Crystal record: Ac2OH4 (R-3m)

This crystal was built from Ac2SH4 (R-3m; itself a constructed crystal) by replacing S by O.

How was it computed?
Structure relaxed by HSE06 in the program VASP. Also run on that structure: mBJ (VASP). Relaxed separately: r2SCAN (VASP) and the machine-learned potential SevenNet-0.

Computing times, on virtual CPUs of a shared Intel Xeon server
Method | k-points | One run
HSE06 (VASP) | 3×3×3 | 4.7 min on 1 CPU
r2SCAN (VASP) | 8×8×8 | 2.3 min on 1 CPU
mBJ (VASP) | 8×8×8 | 2.5 min on 1 CPU
TM (VASP) | 8×8×8 | 3.6 min on 2 CPUs
DSH (VASP) | 4×4×4 | 5.1 min on 4 CPUs
SevenNet-0 | n/a | under 1 s on 1 CPU
One run is the wall time to compute the 7-atom cell from scratch, at fixed geometry with those k-points, plus any analysis of its bands, orbitals and charges, which differs between methods. One run of DSH (VASP) leaves out the run for its permittivity. Semilocal runs correct the energies, forces and stresses of HSE06 (VASP) for a coarse k-mesh, and a single run's time leaves them out.

A machine-learned potential finds that this structure, once disturbed, distorts and gains at least 24 meV per atom. Spin-orbit coupling is left out of the properties listed below, though the crystal holds Ac. The HSE06 k-mesh is coarse, which can put its gap about 0.1 eV off.

Where are the atoms?
The crystal is trigonal (R-3m). Its primitive cell in POSCAR format:
Ac2OH4
1.0
-2.0336 3.5223 0
2.0336 3.5223 0
2.0336 -1.1741 -6.7477
H O Ac
4 1 2
Direct
0.7289 0.1356 0.5933
0.2711 0.8644 0.4067
0.1901 0.4049 0.7852
0.8099 0.5951 0.2148
0 0 0
0.4813 0.2593 0.222
0.5187 0.7407 0.778

What does the calculation predict?
Band gap (eV): HSE06 gives 3.24, r2SCAN gives 2.75, mBJ gives 3.86
Formation energy (eV/atom): HSE06 gives −1.244, r2SCAN gives −1.321, SevenNet-0 gives −1.203
Volume per atom (Å³): HSE06 gives 13.81, r2SCAN gives 13.95, SevenNet-0 gives 14.15
Bulk modulus (GPa): HSE06 gives 82, r2SCAN gives 81
Harmonic-mean electron mass (m_e): r2SCAN gives 1.238
Harmonic-mean hole mass (m_e): r2SCAN gives 0.64, mBJ gives 0.95
Shear modulus (GPa): HSE06 gives 32, r2SCAN gives 33
Debye temperature from elasticity (K): HSE06 gives 277, r2SCAN gives 281

In HSE06 the gap is indirect; the valence edge is mainly H s.

What is known of its stability?
At 0 K, PBEsol in the program VASP finds no imaginary vibration at the zone centre, though SevenNet-0 finds it unstable against strain.